Relaxed structures from a DFT study of Pt on Ru's site at the basal ⟨a⟩ edge dislocation in Ru (P63/mmc)

They can include metastable forms and reference structures, such as a clean host or a free molecule. Learned potentials proposed many of the starting structures, and made any amorphous part.

The defect in the dipole's cell (PtRu743), relaxed in PBEsol with the first 504 atoms held:
744
Lattice="41.8698 0 0 0.0729 25.5336 2.3305 0 0 9.3219" pbc="T T T"
Ru 9.901 5.577 0.554
Ru 4.471 1.298 0.74
Ru 15.733 1.311 0.733
Ru 7.262 1.406 0.698
Ru 10.095 1.443 0.69
Ru 12.938 1.419 0.696
Ru 4.173 5.471 0.749
Ru 16.022 5.474 0.738
Ru 7.103 5.578 0.681
Ru 13.245 5.621 0.669
Ru 37.989 0.869 0.803
Ru 40.768 1.008 0.784
Ru 1.676 1.15 0.764
Ru 18.534 1.159 0.763
Ru 32.416 4.92 0.789
Ru 26.981 4.971 0.786
Ru 35.134 4.976 0.785
Ru 24.264 5.072 0.781
Ru 37.849 5.077 0.781
Ru 21.541 5.201 0.775
Ru 40.57 5.202 0.775
Ru 1.43 5.335 0.768
Ru 18.815 5.339 0.767
Ru 8.628 3.496 1.405
Ru 11.547 3.532 1.365
Ru 0.19 3.17 1.537
Ru 20.036 3.173 1.536
Ru 2.963 3.311 1.514
Ru 17.249 3.324 1.504
Ru 5.788 3.47 1.456
Ru 14.428 3.473 1.461
Ru 31.063 7.032 1.546
Ru 25.691 7.139 1.548
Ru 28.376 7.061 1.546
Ru 33.751 7.065 1.547
Ru 36.436 7.144 1.549
Ru 36.339 11.405 1.531
Ru 38.963 11.541 1.546
Ru 36.548 2.911 1.566
Ru 22.799 3.031 1.552
Ru 39.3 3.033 1.553
Ru 23.013 7.254 1.551
Ru 39.115 7.257 1.551
Ru 20.35 7.39 1.56
Ru 41.782 7.389 1.557
Ru 2.553 7.53 1.575
Ru 17.712 7.539 1.58
Ru 5.15 7.698 1.622
Ru 15.136 7.723 1.636
Ru 20.576 11.691 1.563
Ru 41.578 11.687 1.561
Ru 2.316 11.837 1.58
Ru 17.971 11.848 1.583
Ru 4.92 11.984 1.602
Ru 15.368 11.998 1.605
Ru 7.533 12.089 1.621
Ru 10.146 12.115 1.636
Ru 12.755 12.094 1.623
Ru 41.43 16 1.55
Ru 2.19 16.139 1.56
Ru 18.112 16.15 1.561
Ru 4.835 16.262 1.568
Ru 7.493 16.35 1.574
Ru 15.468 16.273 1.569
Ru 10.153 16.38 1.577
Ru 12.812 16.356 1.575
Ru 7.663 7.888 1.708
Ru 12.62 7.874 1.74
Ru 10.159 7.818 1.769
Ru 11.422 5.6 2.842
Ru 8.68 5.588 2.918
Ru 8.665 1.425 3.028
Ru 11.523 1.447 3.008
Ru 14.332 1.374 3.049
Ru 5.598 5.536 3.048
Ru 39.378 0.937 3.123
Ru 0.287 1.079 3.105
Ru 19.927 1.083 3.104
Ru 3.072 1.224 3.084
Ru 17.135 1.235 3.081
Ru 5.876 1.366 3.051
Ru 28.34 4.937 3.118
Ru 31.057 4.91 3.119
Ru 33.775 4.941 3.117
Ru 25.622 5.018 3.114
Ru 36.492 5.023 3.114
Ru 22.904 5.135 3.109
Ru 39.209 5.138 3.109
Ru 0.062 5.268 3.103
Ru 20.179 5.269 3.102
Ru 2.804 5.402 3.094
Ru 17.424 5.408 3.087
Ru 14.637 5.551 3.055
Ru 28.409 9.181 3.082
Ru 31.069 9.156 3.08
Ru 33.728 9.185 3.083
Ru 25.753 9.265 3.088
Ru 36.386 9.271 3.089
Ru 23.11 9.389 3.096
Ru 39.031 9.393 3.096
Ru 20.483 9.535 3.108
Ru 41.662 9.532 3.106
Ru 2.405 9.682 3.123
Ru 17.877 9.694 3.126
Ru 38.906 13.695 3.076
Ru 20.646 13.848 3.094
Ru 41.514 13.845 3.095
Ru 2.259 13.991 3.11
Ru 18.035 14.002 3.112
Ru 4.883 14.128 3.126
Ru 15.413 14.139 3.127
Ru 7.516 14.218 3.138
Ru 12.781 14.225 3.141
Ru 10.149 14.255 3.145
Ru 41.309 18.143 3.099
Ru 2.106 18.274 3.105
Ru 18.208 18.285 3.106
Ru 4.784 18.389 3.108
Ru 15.529 18.399 3.109
Ru 7.47 18.469 3.11
Ru 10.157 18.503 3.111
Ru 12.845 18.476 3.11
Ru 41.029 22.362 3.119
Ru 1.918 22.499 3.104
Ru 18.419 22.509 3.104
Ru 4.67 22.621 3.091
Ru 15.664 22.633 3.09
Ru 7.418 22.709 3.08
Ru 10.166 22.745 3.076
Ru 12.916 22.717 3.08
Ru 4.992 9.849 3.151
Ru 15.295 9.866 3.158
Ru 7.577 9.971 3.202
Ru 10.145 9.992 3.228
Ru 12.716 9.982 3.209
Ru 10.095 3.496 3.707
Ru 12.965 3.523 3.729
Ru 4.374 3.387 3.818
Ru 15.847 3.402 3.819
Ru 7.219 3.535 3.766
Ru 6.004 24.78 3.836
Ru 14.339 24.794 3.835
Ru 8.776 24.852 3.818
Ru 11.563 24.857 3.816
Ru 37.924 2.969 3.89
Ru 21.42 3.101 3.875
Ru 40.679 3.101 3.876
Ru 1.574 3.241 3.858
Ru 18.645 3.248 3.851
Ru 29.719 7.038 3.877
Ru 32.407 7.041 3.877
Ru 27.032 7.095 3.877
Ru 35.094 7.098 3.878
Ru 24.351 7.192 3.88
Ru 37.776 7.198 3.88
Ru 21.679 7.32 3.885
Ru 40.451 7.322 3.884
Ru 1.236 7.458 3.894
Ru 19.028 7.463 3.896
Ru 3.858 7.61 3.922
Ru 16.419 7.627 3.931
Ru 37.652 11.47 3.869
Ru 21.881 11.614 3.884
Ru 40.271 11.614 3.884
Ru 1.012 11.762 3.901
Ru 19.273 11.769 3.903
Ru 3.618 11.914 3.922
Ru 16.671 11.926 3.925
Ru 6.225 12.043 3.942
Ru 14.065 12.057 3.946
Ru 40.121 15.926 3.873
Ru 0.873 16.07 3.886
Ru 19.427 16.079 3.886
Ru 3.511 16.205 3.895
Ru 16.792 16.215 3.895
Ru 6.163 16.311 3.901
Ru 14.141 16.321 3.902
Ru 8.823 16.374 3.906
Ru 11.482 16.376 3.906
Ru 0.649 20.329 3.881
Ru 3.369 20.455 3.876
Ru 16.955 20.466 3.876
Ru 6.086 20.557 3.871
Ru 8.803 20.618 3.868
Ru 11.521 20.618 3.868
Ru 14.239 20.567 3.871
Ru 39.541 24.381 3.892
Ru 0.451 24.524 3.873
Ru 19.899 24.53 3.872
Ru 3.228 24.663 3.855
Ru 17.116 24.674 3.852
Ru 6.408 7.809 3.983
Ru 13.884 7.835 4.021
Ru 8.841 12.116 3.961
Ru 11.449 12.112 3.962
Ru 8.9 7.882 4.086
Ru 11.399 7.853 4.086
Ru 10.269 5.571 5.209
Ru 13.051 5.58 5.301
Ru 40.768 1.008 5.445
Ru 1.677 1.151 5.426
Ru 18.533 1.158 5.423
Ru 4.471 1.296 5.399
Ru 15.732 1.314 5.398
Ru 7.263 1.408 5.362
Ru 10.099 1.441 5.35
Ru 12.938 1.415 5.354
Ru 32.417 4.917 5.449
Ru 26.981 4.971 5.446
Ru 35.133 4.976 5.447
Ru 24.264 5.072 5.442
Ru 37.85 5.078 5.442
Ru 21.542 5.2 5.436
Ru 40.57 5.203 5.437
Ru 1.424 5.335 5.429
Ru 18.805 5.34 5.428
Ru 4.2 5.466 5.408
Ru 16.055 5.485 5.403
Ru 6.974 5.611 5.356
Ru 27.08 9.217 5.416
Ru 29.738 9.161 5.411
Ru 32.398 9.161 5.412
Ru 35.058 9.222 5.416
Ru 24.429 9.324 5.422
Ru 37.711 9.328 5.423
Ru 21.794 9.461 5.431
Ru 40.349 9.462 5.431
Ru 1.101 9.605 5.444
Ru 19.177 9.613 5.447
Ru 40.21 13.77 5.416
Ru 0.951 13.918 5.433
Ru 19.341 13.926 5.434
Ru 3.57 14.062 5.449
Ru 0.77 18.21 5.434
Ru 3.444 18.335 5.437
Ru 16.87 18.346 5.438
Ru 6.126 18.435 5.439
Ru 14.188 18.442 5.44
Ru 8.813 18.493 5.441
Ru 11.502 18.498 5.441
Ru 0.54 22.431 5.442
Ru 3.295 22.563 5.428
Ru 17.041 22.574 5.428
Ru 6.044 22.671 5.416
Ru 8.793 22.734 5.408
Ru 11.54 22.739 5.406
Ru 14.29 22.681 5.415
Ru 37.99 0.869 5.463
Ru 3.703 9.761 5.466
Ru 16.585 9.782 5.469
Ru 6.28 9.925 5.505
Ru 14.003 9.938 5.516
Ru 16.725 14.076 5.45
Ru 6.198 14.183 5.463
Ru 8.833 14.246 5.474
Ru 14.098 14.19 5.466
Ru 11.465 14.251 5.474
Ru 8.864 9.995 5.552
Ru 11.425 9.997 5.553
Ru 8.654 3.524 6.037
Ru 5.778 3.46 6.131
Ru 11.563 3.492 6.06
Ru 14.411 3.491 6.104
Ru 10.173 24.868 6.145
Ru 36.549 2.911 6.227
Ru 22.8 3.03 6.213
Ru 39.301 3.033 6.214
Ru 0.189 3.17 6.199
Ru 20.034 3.174 6.195
Ru 2.968 3.313 6.171
Ru 17.253 3.323 6.17
Ru 31.063 7.032 6.207
Ru 25.691 7.139 6.209
Ru 28.375 7.061 6.207
Ru 33.75 7.065 6.208
Ru 36.436 7.144 6.209
Ru 23.013 7.254 6.212
Ru 39.115 7.258 6.212
Ru 20.35 7.39 6.219
Ru 41.782 7.389 6.219
Ru 2.556 7.528 6.234
Ru 17.717 7.541 6.242
Ru 36.338 11.404 6.192
Ru 38.963 11.541 6.207
Ru 20.576 11.691 6.224
Ru 41.578 11.687 6.222
Ru 2.316 11.837 6.241
Ru 17.971 11.849 6.244
Ru 41.43 15.999 6.211
Ru 2.19 16.139 6.221
Ru 18.112 16.15 6.222
Ru 4.835 16.262 6.229
Ru 7.493 16.349 6.235
Ru 15.468 16.273 6.23
Ru 10.152 16.38 6.238
Ru 12.812 16.356 6.235
Ru 41.158 20.264 6.215
Ru 2.01 20.394 6.209
Ru 18.316 20.404 6.209
Ru 4.727 20.509 6.204
Ru 15.597 20.52 6.204
Ru 7.445 20.594 6.2
Ru 10.162 20.626 6.198
Ru 12.879 20.6 6.2
Ru 40.931 24.453 6.213
Ru 1.84 24.595 6.194
Ru 18.507 24.604 6.193
Ru 4.617 24.726 6.174
Ru 15.727 24.736 6.174
Ru 7.388 24.823 6.159
Ru 12.949 24.831 6.153
Ru 5.148 7.696 6.282
Ru 15.139 7.734 6.302
Ru 4.92 11.984 6.263
Ru 15.369 11.998 6.266
Ru 7.533 12.088 6.28
Ru 10.145 12.115 6.297
Ru 12.755 12.094 6.286
Ru 10.139 7.82 6.431
Ru 7.669 7.877 6.381
Ru 12.633 7.89 6.387
Ru 8.727 5.606 7.514
Ru 11.46 5.591 7.553
Ru 3.073 1.223 7.745
Ru 17.135 1.237 7.741
Ru 5.872 1.363 7.715
Ru 8.673 1.441 7.674
Ru 11.529 1.432 7.689
Ru 14.325 1.382 7.705
Ru 5.578 5.539 7.727
Ru 14.614 5.551 7.693
Ru 28.409 9.181 7.743
Ru 31.068 9.156 7.74
Ru 33.728 9.184 7.744
Ru 25.753 9.266 7.749
Ru 38.906 13.695 7.737
Ru 7.418 22.709 7.742
Ru 10.167 22.744 7.737
Ru 12.915 22.716 7.74
Ru 39.378 0.937 7.785
Ru 0.286 1.079 7.766
Ru 19.926 1.083 7.765
Ru 28.34 4.937 7.779
Ru 31.057 4.91 7.78
Ru 33.775 4.941 7.779
Ru 25.622 5.018 7.775
Ru 36.492 5.023 7.775
Ru 22.904 5.135 7.77
Ru 39.209 5.138 7.77
Ru 0.06 5.268 7.764
Ru 20.178 5.269 7.763
Ru 2.807 5.401 7.752
Ru 17.427 5.41 7.752
Ru 36.386 9.271 7.75
Ru 23.109 9.389 7.757
Ru 39.031 9.393 7.757
Ru 20.483 9.535 7.768
Ru 41.662 9.532 7.768
Ru 2.405 9.682 7.783
Ru 17.878 9.694 7.788
Ru 4.992 9.846 7.812
Ru 15.296 9.871 7.82
Ru 20.646 13.849 7.755
Ru 41.515 13.844 7.756
Ru 2.259 13.991 7.771
Ru 18.035 14.002 7.772
Ru 4.883 14.127 7.786
Ru 15.413 14.14 7.789
Ru 7.516 14.219 7.8
Ru 12.781 14.225 7.801
Ru 10.149 14.255 7.806
Ru 41.309 18.143 7.761
Ru 2.105 18.275 7.767
Ru 18.207 18.285 7.767
Ru 4.785 18.389 7.769
Ru 15.53 18.399 7.77
Ru 7.469 18.47 7.771
Ru 10.158 18.503 7.772
Ru 12.845 18.476 7.771
Ru 41.028 22.362 7.781
Ru 1.919 22.499 7.765
Ru 18.419 22.508 7.765
Ru 4.671 22.622 7.751
Ru 15.664 22.633 7.752
Ru 7.572 9.978 7.861
Ru 10.147 9.992 7.889
Ru 12.711 9.979 7.872
Ru 7.233 3.523 8.403
Ru 10.09 3.501 8.373
Ru 12.978 3.547 8.415
Ru 21.419 3.101 8.536
Ru 40.678 3.101 8.538
Ru 1.576 3.241 8.517
Ru 18.647 3.249 8.515
Ru 4.365 3.387 8.488
Ru 15.836 3.402 8.469
Ru 29.719 7.039 8.538
Ru 32.407 7.04 8.538
Ru 27.032 7.094 8.539
Ru 35.094 7.1 8.539
Ru 24.351 7.193 8.541
Ru 37.776 7.197 8.541
Ru 21.679 7.32 8.545
Ru 40.451 7.322 8.545
Ru 37.652 11.469 8.53
Ru 21.881 11.613 8.545
Ru 40.271 11.614 8.545
Ru 40.12 15.926 8.534
Ru 0.873 16.071 8.547
Ru 19.428 16.078 8.547
Ru 0.649 20.33 8.542
Ru 3.37 20.455 8.537
Ru 16.956 20.466 8.537
Ru 6.086 20.557 8.532
Ru 8.803 20.615 8.529
Ru 11.521 20.622 8.529
Ru 14.238 20.566 8.532
Ru 0.45 24.524 8.534
Ru 19.899 24.531 8.533
Ru 3.229 24.663 8.515
Ru 17.116 24.675 8.513
Ru 6.003 24.781 8.498
Ru 8.778 24.85 8.479
Ru 14.338 24.793 8.495
Ru 11.565 24.858 8.479
Ru 37.923 2.969 8.551
Ru 1.237 7.458 8.554
Ru 19.03 7.463 8.559
Ru 3.858 7.607 8.583
Ru 16.42 7.631 8.595
Ru 1.012 11.762 8.562
Ru 19.273 11.769 8.564
Ru 3.618 11.912 8.583
Ru 16.671 11.928 8.587
Ru 6.224 12.047 8.604
Ru 8.841 12.112 8.62
Ru 11.449 12.118 8.625
Ru 14.064 12.053 8.607
Ru 3.511 16.204 8.556
Ru 16.792 16.216 8.557
Ru 6.163 16.312 8.562
Ru 14.141 16.32 8.564
Ru 8.823 16.373 8.567
Ru 11.483 16.377 8.567
Ru 39.541 24.382 8.554
Ru 6.411 7.811 8.66
Ru 13.888 7.837 8.66
Ru 8.905 7.877 8.739
Ru 11.405 7.865 8.753
Ru 27.08 9.218 10.076
Ru 29.738 9.159 10.072
Ru 32.398 9.162 10.073
Ru 35.058 9.221 10.077
Ru 24.429 9.323 10.083
Ru 37.71 9.328 10.084
Ru 21.794 9.461 10.093
Ru 40.349 9.461 10.092
Ru 1.102 9.605 10.105
Ru 19.177 9.613 10.107
Ru 3.701 9.763 10.126
Ru 16.581 9.779 10.133
Ru 40.21 13.77 10.077
Ru 0.951 13.918 10.094
Ru 19.341 13.926 10.095
Ru 3.57 14.063 10.11
Ru 16.725 14.075 10.112
Ru 6.198 14.181 10.124
Ru 8.833 14.248 10.134
Ru 11.465 14.249 10.136
Ru 14.098 14.192 10.126
Ru 0.77 18.21 10.094
Ru 3.444 18.335 10.098
Ru 16.87 18.346 10.099
Ru 6.126 18.434 10.101
Ru 14.188 18.444 10.101
Ru 8.813 18.495 10.102
Ru 11.502 18.497 10.102
Ru 0.54 22.431 10.102
Ru 3.295 22.563 10.089
Ru 17.041 22.575 10.089
Ru 6.044 22.671 10.077
Ru 8.793 22.735 10.068
Ru 11.541 22.739 10.069
Ru 14.289 22.68 10.076
Ru 6.283 9.923 10.167
Ru 14.004 9.938 10.177
Ru 8.863 10.001 10.21
Ru 11.424 9.991 10.218
Ru 4.617 24.724 10.837
Ru 15.725 24.739 10.833
Ru 7.392 24.823 10.816
Ru 12.953 24.833 10.817
Ru 10.167 24.869 10.807
Ru 41.159 20.264 10.876
Ru 2.01 20.394 10.87
Ru 18.316 20.404 10.87
Ru 4.728 20.509 10.865
Ru 15.597 20.52 10.865
Ru 7.445 20.593 10.861
Ru 10.162 20.626 10.859
Ru 12.88 20.6 10.861
Ru 40.932 24.453 10.874
Ru 1.84 24.595 10.855
Ru 18.506 24.604 10.854
Ru 26.887 0.736 0.819
Ru 29.657 0.663 0.829
Ru 32.444 0.678 0.83
Ru 35.217 0.757 0.817
Ru 24.103 0.865 0.8
Ru 21.318 1.01 0.783
Ru 29.698 4.914 0.787
Ru 31.077 15.519 1.447
Ru 28.438 11.306 1.52
Ru 31.072 11.275 1.515
Ru 33.707 11.311 1.521
Ru 25.807 11.398 1.531
Ru 23.186 11.537 1.547
Ru 28.499 15.543 1.463
Ru 33.645 15.557 1.474
Ru 25.923 15.671 1.506
Ru 36.222 15.696 1.512
Ru 23.341 15.845 1.534
Ru 38.814 15.852 1.537
Ru 28.308 2.814 1.574
Ru 31.051 2.786 1.576
Ru 33.799 2.826 1.573
Ru 25.558 2.902 1.564
Ru 20.736 16.004 1.551
Ru 31.049 17.662 2.909
Ru 28.462 13.438 3.042
Ru 31.073 13.406 3.032
Ru 33.688 13.444 3.044
Ru 28.589 17.643 2.95
Ru 33.545 17.656 2.981
Ru 26.076 17.815 3.026
Ru 36.061 17.844 3.045
Ru 25.496 0.797 3.14
Ru 36.605 0.812 3.139
Ru 22.711 0.937 3.122
Ru 25.85 13.538 3.055
Ru 36.3 13.55 3.058
Ru 23.249 13.691 3.076
Ru 23.502 18 3.079
Ru 38.665 18.004 3.086
Ru 20.869 18.149 3.098
Ru 23.957 22.22 3.142
Ru 38.263 22.222 3.139
Ru 21.18 22.367 3.119
Ru 28.276 0.691 3.155
Ru 31.048 0.658 3.162
Ru 33.831 0.714 3.154
Ru 32.617 22.002 3.228
Ru 26.787 22.064 3.193
Ru 35.455 22.083 3.188
Ru 29.682 21.989 3.271
Ru 29.755 11.28 3.848
Ru 32.389 11.287 3.848
Ru 29.792 15.531 3.781
Ru 32.352 15.532 3.783
Ru 27.212 15.597 3.813
Ru 34.936 15.612 3.827
Ru 29.68 2.79 3.908
Ru 32.424 2.799 3.906
Ru 26.933 2.853 3.899
Ru 35.175 2.865 3.899
Ru 24.18 2.963 3.888
Ru 27.122 11.344 3.855
Ru 35.024 11.352 3.857
Ru 24.495 11.463 3.869
Ru 24.635 15.759 3.853
Ru 37.517 15.775 3.857
Ru 22.042 15.927 3.874
Ru 25.164 20.062 3.906
Ru 37.053 20.065 3.903
Ru 22.4 20.201 3.888
Ru 39.796 20.196 3.89
Ru 19.675 20.339 3.882
Ru 31.128 24.082 3.948
Ru 33.961 24.125 3.945
Ru 25.483 24.227 3.913
Ru 36.756 24.243 3.914
Ru 22.683 24.383 3.891
Ru 27.953 19.906 4
Ru 34.189 19.958 3.981
Ru 28.3 24.095 3.956
Ru 31.355 19.917 4.086
Ru 32.303 17.627 5.271
Ru 27.326 17.695 5.326
Ru 29.804 17.67 5.253
Ru 34.798 17.735 5.341
Ru 21.318 1.01 5.444
Ru 29.699 4.913 5.449
Ru 29.768 13.416 5.363
Ru 32.38 13.418 5.367
Ru 27.153 13.479 5.378
Ru 34.996 13.49 5.382
Ru 24.548 13.61 5.396
Ru 37.602 13.622 5.399
Ru 21.948 13.77 5.416
Ru 24.797 17.912 5.39
Ru 37.36 17.929 5.402
Ru 22.188 18.077 5.422
Ru 39.983 18.073 5.426
Ru 19.54 18.218 5.434
Ru 19.797 22.439 5.442
Ru 26.884 0.738 5.474
Ru 29.663 0.665 5.493
Ru 32.439 0.678 5.491
Ru 35.22 0.76 5.476
Ru 24.102 0.866 5.461
Ru 25.363 22.142 5.489
Ru 36.867 22.153 5.485
Ru 22.569 22.293 5.461
Ru 39.649 22.292 5.46
Ru 28.261 21.965 5.567
Ru 31.145 22.021 5.57
Ru 34.025 22.023 5.552
Ru 31.07 15.529 6.109
Ru 28.502 15.553 6.123
Ru 33.645 15.555 6.137
Ru 28.305 2.814 6.235
Ru 31.053 2.787 6.239
Ru 33.799 2.825 6.234
Ru 25.558 2.903 6.225
Ru 28.438 11.309 6.18
Ru 31.071 11.276 6.176
Ru 33.706 11.314 6.182
Ru 25.807 11.398 6.193
Ru 23.186 11.537 6.207
Ru 25.92 15.667 6.17
Ru 36.227 15.691 6.175
Ru 23.341 15.845 6.195
Ru 38.814 15.852 6.198
Ru 20.736 16.004 6.212
Ru 23.784 20.131 6.225
Ru 38.419 20.132 6.226
Ru 21.036 20.271 6.215
Ru 24.08 24.307 6.231
Ru 38.151 24.314 6.232
Ru 21.291 24.457 6.211
Ru 26.559 19.987 6.264
Ru 35.679 19.994 6.251
Ru 26.898 24.149 6.254
Ru 29.704 24.07 6.297
Ru 32.551 24.098 6.279
Ru 35.361 24.181 6.257
Ru 29.881 19.918 6.444
Ru 32.575 19.958 6.373
Ru 28.596 17.657 7.599
Ru 31.042 17.68 7.585
Ru 33.541 17.656 7.617
Ru 28.46 13.438 7.7
Ru 31.075 13.412 7.692
Ru 33.689 13.44 7.706
Ru 25.85 13.539 7.718
Ru 36.299 13.554 7.721
Ru 23.249 13.691 7.737
Ru 26.079 17.819 7.688
Ru 36.061 17.85 7.715
Ru 23.503 18.001 7.741
Ru 38.663 18.002 7.748
Ru 28.274 0.691 7.815
Ru 31.049 0.658 7.824
Ru 33.831 0.715 7.816
Ru 25.494 0.799 7.801
Ru 36.605 0.813 7.8
Ru 22.711 0.937 7.783
Ru 20.869 18.149 7.759
Ru 26.77 22.065 7.839
Ru 35.463 22.079 7.835
Ru 23.96 22.22 7.805
Ru 38.262 22.224 7.803
Ru 21.179 22.367 7.78
Ru 29.683 21.978 7.936
Ru 32.622 22.033 7.901
Ru 29.789 15.526 8.432
Ru 32.358 15.528 8.449
Ru 24.18 2.964 8.549
Ru 27.122 11.342 8.516
Ru 29.755 11.284 8.507
Ru 32.388 11.283 8.508
Ru 35.024 11.353 8.518
Ru 24.495 11.463 8.53
Ru 27.211 15.6 8.475
Ru 34.933 15.622 8.488
Ru 24.635 15.761 8.514
Ru 37.516 15.775 8.519
Ru 22.042 15.927 8.535
Ru 22.4 20.201 8.549
Ru 19.675 20.338 8.543
Ru 29.679 2.787 8.568
Ru 32.424 2.799 8.567
Ru 26.933 2.853 8.56
Ru 35.175 2.865 8.561
Ru 27.945 19.921 8.612
Ru 34.202 19.96 8.607
Ru 25.162 20.06 8.573
Ru 37.051 20.068 8.57
Ru 39.796 20.195 8.55
Ru 28.285 24.108 8.604
Ru 31.132 24.065 8.627
Ru 33.969 24.141 8.599
Ru 25.482 24.231 8.573
Ru 36.757 24.244 8.574
Ru 22.681 24.382 8.552
Ru 31.365 19.947 8.723
Ru 29.818 17.591 9.918
Ru 32.279 17.66 9.919
Ru 29.769 13.409 10.025
Ru 32.381 13.417 10.027
Ru 27.153 13.479 10.038
Ru 34.996 13.489 10.042
Ru 27.335 17.707 9.988
Ru 34.792 17.746 10.008
Ru 24.549 13.611 10.057
Ru 37.601 13.623 10.06
Ru 21.948 13.77 10.077
Ru 24.797 17.908 10.051
Ru 37.353 17.933 10.064
Ru 22.189 18.078 10.083
Ru 39.983 18.072 10.086
Ru 19.539 18.218 10.094
Ru 22.565 22.293 10.121
Ru 39.651 22.293 10.118
Ru 19.797 22.439 10.102
Ru 28.194 22.013 10.193
Ru 34.043 22.044 10.193
Ru 25.372 22.145 10.155
Ru 36.866 22.15 10.153
Ru 31.184 21.988 10.262
Ru 26.563 19.99 10.925
Ru 35.619 20.015 10.914
Ru 23.789 20.133 10.885
Ru 38.437 20.13 10.887
Ru 21.034 20.27 10.877
Ru 29.705 24.064 10.947
Ru 32.557 24.096 10.942
Ru 26.889 24.16 10.92
Ru 35.361 24.183 10.921
Ru 24.081 24.306 10.891
Ru 38.153 24.313 10.893
Ru 21.289 24.457 10.872
Pt 29.592 19.915 11.035
Ru 32.858 19.91 11.016
